Relaxed point defects in BaNb2O4 (Pbcm)

Each is one defect in a periodic cell, named by the atoms that it adds and removes. Nearby atoms may have rearranged, and its site needn't be the most stable one. Unless it was free, the lattice is the bulk crystal's, which may come from another functional.

One interstitial H atom (Ba16HNb32O64, charge -1), loosely relaxed in r2SCAN:
113
Lattice="0 0 -11.8137 10.2406 0 -5.9068 0 -13.2476 0" pbc="T T T"
Ba 8.757 -6.671 -16.253
O 10.199 -4.588 -16.251
Nb 8.476 -3.281 -16.253
O 10.148 -1.997 -16.252
O 7.747 -11.261 -14.781
Nb 9.457 -9.94 -14.771
O 7.744 -8.613 -14.757
O 7.621 -4.635 -14.815
Nb 5.91 -3.302 -14.774
O 7.635 -1.99 -14.732
Ba 3.602 -13.203 -13.373
O 5.218 -11.248 -13.29
Nb 6.888 -9.946 -13.299
O 5.16 -8.651 -13.305
Ba 6.619 -6.577 -13.327
O 10.141 -4.652 -13.318
O 5.017 -4.632 -13.308
Nb 8.471 -3.357 -13.299
Nb 3.35 -3.339 -13.3
O 10.196 -2.061 -13.279
O 5.075 -2.036 -13.287
Ba 8.741 -13.208 -13.136
O 7.726 -8.576 -11.864
O 2.505 -1.986 -11.854
O 2.623 -11.265 -11.802
O 7.727 -11.186 -11.791
Nb 4.334 -9.927 -11.823
Nb 9.457 -9.884 -11.82
O 2.616 -8.613 -11.846
O 7.614 -4.666 -11.804
O 2.501 -4.639 -11.793
Nb 0.788 -3.315 -11.822
Nb 5.903 -3.337 -11.821
O 7.608 -2.047 -11.84
H 9.016 -13.225 -10.383
Ba 6.601 -0.033 -10.35
O 0.051 -11.217 -10.343
O 5.174 -11.175 -10.343
Nb 1.773 -9.918 -10.342
Nb 6.886 -9.868 -10.343
O 0.102 -8.63 -10.343
O 5.206 -8.598 -10.343
Ba 3.592 -6.669 -10.345
Ba 8.694 -6.67 -10.345
O 10.208 -4.656 -10.344
O 5.062 -4.61 -10.344
Nb 3.348 -3.291 -10.345
Nb 8.473 -3.331 -10.346
O 10.187 -2.138 -10.343
O 5.031 -2.033 -10.345
Ba 1.511 -0.048 -10.341
O 2.623 -11.265 -8.884
O 7.727 -11.189 -8.897
Nb 4.333 -9.926 -8.862
Nb 9.457 -9.883 -8.866
O 7.614 -4.665 -8.888
O 2.501 -4.638 -8.896
Nb 0.789 -3.315 -8.868
Nb 5.903 -3.337 -8.869
O 7.609 -2.044 -8.853
O 2.616 -8.613 -8.84
O 7.726 -8.577 -8.822
O 2.505 -1.986 -8.834
Ba 8.742 -13.207 -7.563
O 0.095 -11.232 -7.368
O 5.219 -11.248 -7.395
Nb 1.772 -9.952 -7.386
Nb 6.889 -9.946 -7.386
O 5.16 -8.65 -7.381
O 0.049 -8.639 -7.411
Ba 1.519 -6.58 -7.38
Ba 6.619 -6.577 -7.361
O 10.141 -4.652 -7.371
O 5.017 -4.632 -7.382
Nb 8.47 -3.358 -7.393
Nb 3.351 -3.34 -7.392
O 10.195 -2.061 -7.409
O 5.076 -2.036 -7.401
Ba 3.607 -13.202 -7.322
O 7.636 -1.988 -5.959
O 7.748 -11.263 -5.908
O 2.605 -11.237 -5.873
Nb 4.341 -9.936 -5.908
Nb 9.457 -9.941 -5.915
O 2.64 -8.592 -5.949
O 7.744 -8.612 -5.93
O 2.527 -4.652 -5.887
O 7.622 -4.635 -5.877
Nb 0.794 -3.366 -5.915
Nb 5.911 -3.301 -5.916
O 2.482 -2.004 -5.932
O 5.177 -11.224 -4.437
O 0.081 -11.086 -4.434
Nb 1.783 -9.858 -4.435
Nb 6.897 -9.919 -4.436
O 0.119 -8.552 -4.436
O 5.234 -8.622 -4.436
Ba 3.641 -6.663 -4.437
O 5.084 -4.575 -4.438
Nb 3.356 -3.28 -4.438
O 5.034 -1.976 -4.438
Ba 1.307 -0.035 -4.444
Ba 6.713 -0.043 -4.436
O 2.604 -11.237 -3
Nb 4.34 -9.936 -2.963
O 2.527 -4.65 -2.989
Nb 0.794 -3.366 -2.96
O 2.64 -8.592 -2.923
O 2.48 -2.002 -2.945
O 0.095 -11.233 -1.504
Nb 1.772 -9.953 -1.485
O 0.049 -8.639 -1.461
Ba 1.518 -6.579 -1.492

One interstitial H atom (Ba32HNb64O128, charge +1), relaxed in r2SCAN:
225
Lattice="-10.2406 0 -11.8137 -10.2406 0 11.8137 -10.2406 13.2476 0" pbc="T T T"
Nb -13.586 3.342 -10.339
Nb -17.133 9.967 -10.337
O -12.735 1.992 -8.89
Nb -11.018 3.316 -8.862
O -17.982 8.619 -8.89
Nb -19.698 9.94 -8.862
O -12.736 4.637 -8.832
O -17.981 11.261 -8.835
Ba -11.738 0.052 -7.385
Ba -6.624 0.051 -7.385
O -15.257 1.996 -7.385
O -10.136 2 -7.385
Nb -13.585 3.286 -7.385
O -15.309 4.588 -7.385
O -10.188 4.593 -7.385
Ba -18.974 6.671 -7.386
Ba -13.863 6.664 -7.385
O -20.579 8.625 -7.386
O -15.461 8.625 -7.386
Nb -17.133 9.913 -7.386
O -20.528 11.215 -7.386
O -15.409 11.215 -7.386
O -12.735 1.992 -5.88
O -7.614 1.995 -5.88
Nb -16.139 3.315 -5.908
Nb -11.018 3.316 -5.908
O -17.855 4.636 -5.938
O -12.737 4.637 -5.938
O -17.982 8.619 -5.881
O -12.866 8.62 -5.882
Nb -19.697 9.94 -5.911
Nb -14.584 9.94 -5.909
O -23.099 11.261 -5.936
O -17.982 11.261 -5.938
O -15.31 2.038 -4.432
O -10.189 2.041 -4.432
Nb -18.705 3.344 -4.432
Nb -13.586 3.342 -4.432
Nb -8.465 3.345 -4.432
O -15.257 4.631 -4.432
O -10.137 4.634 -4.432
Ba -16.863 6.58 -4.435
Ba -11.754 6.566 -4.431
O -20.528 8.665 -4.433
O -15.409 8.665 -4.432
Nb -22.248 9.967 -4.432
Nb -17.133 9.967 -4.434
Nb -12.026 9.967 -4.423
O -20.579 11.255 -4.434
O -15.461 11.255 -4.432
Ba -24.091 13.213 -4.431
Ba -18.974 13.21 -4.436
O -17.854 1.992 -2.982
O -12.735 1.993 -2.984
O -7.615 1.993 -2.985
Nb -16.138 3.315 -2.955
Nb -11.018 3.315 -2.955
Nb -5.897 3.314 -2.955
O -23.102 8.62 -2.983
O -17.982 8.619 -2.985
O -12.865 8.619 -2.981
Nb -24.817 9.941 -2.953
Nb -19.698 9.941 -2.961
Nb -14.582 9.94 -2.955
O -17.855 4.637 -2.927
O -12.736 4.637 -2.926
O -7.615 4.637 -2.924
O -23.102 11.261 -2.928
O -17.981 11.261 -2.93
O -12.864 11.262 -2.927
Ba -16.858 0.053 -1.467
Ba -11.746 0.054 -1.482
Ba -6.618 0.053 -1.489
Ba -1.505 0.054 -1.475
O -20.377 1.997 -1.479
O -15.256 1.998 -1.478
O -10.136 1.997 -1.477
O -5.015 1.998 -1.478
Nb -18.706 3.287 -1.478
Nb -13.585 3.287 -1.478
Nb -8.465 3.287 -1.479
O -20.429 4.59 -1.479
O -15.309 4.59 -1.478
O -10.188 4.59 -1.479
O -5.068 4.59 -1.479
Ba -24.096 6.667 -1.481
Ba -18.975 6.666 -1.487
Ba -13.855 6.667 -1.476
Ba -8.734 6.666 -1.47
O -25.7 8.625 -1.479
O -20.579 8.626 -1.483
O -15.459 8.625 -1.479
O -10.339 8.626 -1.475
Nb -22.254 9.913 -1.483
Nb -17.13 9.912 -1.484
Nb -12.013 9.913 -1.475
O -25.649 11.215 -1.479
O -20.529 11.217 -1.483
O -15.408 11.214 -1.48
O -10.289 11.217 -1.474
O -17.856 1.994 0.028
O -12.735 1.992 0.027
O -7.614 1.992 0.026
O -2.494 1.993 0.027
Nb -21.258 3.315 -0.002
Nb -16.138 3.315 -0.002
Nb -11.018 3.315 -0.002
Nb -5.897 3.315 -0.002
O -22.977 4.637 -0.031
O -17.856 4.637 -0.033
O -12.735 4.637 -0.031
O -7.614 4.637 -0.031
O -23.105 8.618 0.024
O -17.981 8.621 0.023
O -12.861 8.62 0.026
O -7.741 8.62 0.027
Nb -24.822 9.94 -0.004
Nb -19.699 9.941 -0.021
Nb -14.576 9.94 -0.006
Nb -9.457 9.941 0.003
O -28.222 11.261 -0.029
O -23.105 11.262 -0.032
O -17.979 11.258 -0.032
O -12.862 11.261 -0.03
O -20.429 2.041 1.475
O -15.309 2.04 1.475
O -10.189 2.039 1.475
O -5.069 2.038 1.475
Nb -18.706 3.345 1.475
Nb -13.584 3.343 1.475
Nb -8.464 3.344 1.475
O -20.378 4.634 1.476
O -15.254 4.631 1.474
O -10.136 4.631 1.474
O -5.016 4.631 1.475
Ba -21.995 6.566 1.474
Ba -16.855 6.568 1.459
Ba -11.738 6.58 1.47
Ba -6.622 6.581 1.478
O -25.65 8.665 1.474
O -20.537 8.667 1.462
O -15.41 8.667 1.471
O -10.288 8.665 1.475
Nb -22.267 9.966 1.465
Nb -17.125 9.966 1.463
Nb -12.007 9.967 1.473
O -25.701 11.255 1.474
O -20.581 11.251 1.468
O -15.459 11.253 1.472
O -10.338 11.255 1.475
Ba -29.215 13.21 1.478
Ba -24.1 13.212 1.473
Ba -18.968 13.225 1.456
Ba -13.85 13.213 1.473
O -17.855 1.995 2.923
O -12.736 1.993 2.922
O -7.616 1.99 2.922
O -23.106 8.62 2.925
O -17.968 8.613 2.902
O -12.858 8.619 2.922
Nb -19.735 9.935 2.894
Nb -14.563 9.94 2.943
Nb -16.138 3.316 2.952
Nb -11.018 3.315 2.951
Nb -5.898 3.314 2.951
O -17.855 4.641 2.98
O -12.734 4.637 2.98
O -7.615 4.636 2.981
Nb -24.825 9.94 2.951
O -23.104 11.258 2.979
O -17.968 11.263 2.956
O -12.858 11.261 2.977
Ba -11.755 0.062 4.428
Ba -6.625 0.068 4.429
O -15.257 1.999 4.429
O -10.136 1.996 4.429
Nb -18.705 3.289 4.429
Nb -13.586 3.287 4.429
Nb -8.466 3.287 4.429
O -15.307 4.593 4.428
O -10.188 4.59 4.428
Ba -18.971 6.659 4.428
Ba -13.837 6.658 4.428
O -20.61 8.609 4.428
O -15.443 8.627 4.428
Nb -22.267 9.909 4.428
H -18.838 9.885 4.427
Nb -17.063 9.909 4.428
Nb -12.006 9.913 4.428
O -20.555 11.208 4.428
O -15.401 11.213 4.428
O -12.735 1.993 5.935
O -7.616 1.99 5.936
Nb -16.138 3.316 5.905
Nb -11.018 3.315 5.905
O -17.855 4.641 5.877
O -12.734 4.638 5.876
O -12.858 8.619 5.934
Nb -14.563 9.94 5.912
O -23.105 11.257 5.876
O -17.967 11.263 5.899
O -17.967 8.613 5.955
Nb -19.734 9.935 5.961
O -15.309 2.04 7.381
O -10.189 2.039 7.381
Nb -13.584 3.343 7.382
O -15.254 4.63 7.382
O -10.136 4.631 7.383
Ba -16.855 6.568 7.398
Ba -11.738 6.58 7.386
O -20.537 8.667 7.393
O -15.41 8.667 7.384
Nb -17.125 9.966 7.393
O -20.581 11.25 7.386
O -15.459 11.253 7.383
Ba -24.1 13.212 7.383
Ba -18.968 13.225 7.399
O -12.735 1.992 8.83
O -17.981 8.622 8.834
Nb -11.018 3.314 8.859
O -12.734 4.636 8.887
Nb -19.699 9.941 8.876
O -17.979 11.258 8.887
Nb -13.585 3.287 10.335
Nb -17.13 9.913 10.34
